Relaxed crystal structures

PbSeO3 (P21/m), relaxed in PBE:
{"group": "P2_1/m", "cell": {"a": 4.6, "b": 5.674, "c": 6.795, "beta": 107.59}, "sites": [["Pb", "2e", 0.1221, 0.25, 0.305], ["Se", "2e", 0.4078, 0.25, 0.8402], ["O", "2e", 0.7949, 0.25, 0.8932], ["O", "4f", 0.2975, 0.0169, 0.6671]]}

Pb3(PO4)2 (R-3m), relaxed in PBE:
{"group": "R-3m", "cell": {"a": 5.565, "c": 20.693}, "sites": [["Pb", "3a", 0, 0, 0], ["Pb", "6c", 0, 0, 0.215], ["P", "6c", 0, 0, 0.4029], ["O", "6c", 0, 0, 0.3278], ["O", "18h", -0.1529, 0.1529, 0.4283]]}

Pb3(PO4)2 (C2), relaxed in PBE:
{"group": "C2", "cell": {"a": 9.22, "b": 6.262, "c": 7.522, "beta": 111.11}, "sites": [["Pb", "2a", 0, 0.088, 0], ["Pb", "4c", 0.7496, 0.1321, 0.3451], ["P", "4c", 0.3925, 0.0732, 0.1957], ["O", "4c", 0.2871, 0.1041, -0.0167], ["O", "4c", 0.2807, 0.0305, 0.3066], ["O", "4c", 0.4959, 0.2763, 0.2702], ["O", "4c", 0.5091, -0.1183, 0.2285]]}

PbSO4 (Cmcm), relaxed in PBE:
{"group": "Cmcm", "cell": {"a": 7.429, "b": 6.72, "c": 7.641}, "sites": [["Pb", "4c", 0, 0.1643, 0.25], ["S", "4c", 0, 0.6761, 0.25], ["O", "8f", 0, 0.1889, 0.5932], ["O", "8g", 0.1624, 0.5442, 0.25]]}

PbSO4 (P-3m1), relaxed in PBE:
{"group": "P-3m1", "cell": {"a": 5.604, "c": 7.215}, "sites": [["Pb", "2d", "2/3", "1/3", 0.3127], ["S", "2d", "1/3", "2/3", 0.2166], ["O", "2d", "1/3", "2/3", 0.0111], ["O", "6i", 0.1885, 0.8115, 0.2907]]}

Pb2P2O7 (C2/m), relaxed in PBE:
{"group": "C2/m", "cell": {"a": 7.191, "b": 10.115, "c": 4.816, "beta": 99.96}, "sites": [["Pb", "4g", 0, 0.3122, 0], ["P", "4i", 0.2114, 0, 0.4285], ["O", "2c", 0, 0, 0.5], ["O", "4i", 0.3462, 0, 0.7169], ["O", "8j", 0.2318, 0.128, 0.265]]}

PbB2O4 (C222), relaxed in PBE:
{"group": "C222", "cell": {"a": 3.593, "b": 10.971, "c": 3.606}, "sites": [["Pb", "2a", 0, 0, 0], ["B", "4k", 0.25, 0.25, 0.2562], ["O", "4g", 0, 0.3252, 0], ["O", "4h", 0, 0.1737, 0.5]]}

Pb3(PO4)2 (C2/m), relaxed in PBE:
{"group": "C2/m", "cell": {"a": 9.274, "b": 6.147, "c": 7.513, "beta": 111.49}, "sites": [["Pb", "2a", 0, 0, 0], ["Pb", "4i", 0.2533, 0, 0.6529], ["P", "4i", 0.3926, 0, 0.1991], ["O", "4i", 0.2808, 0, 0.3106], ["O", "4i", 0.2902, 0, 0.9828], ["O", "8j", 0.004, 0.2973, 0.2531]]}
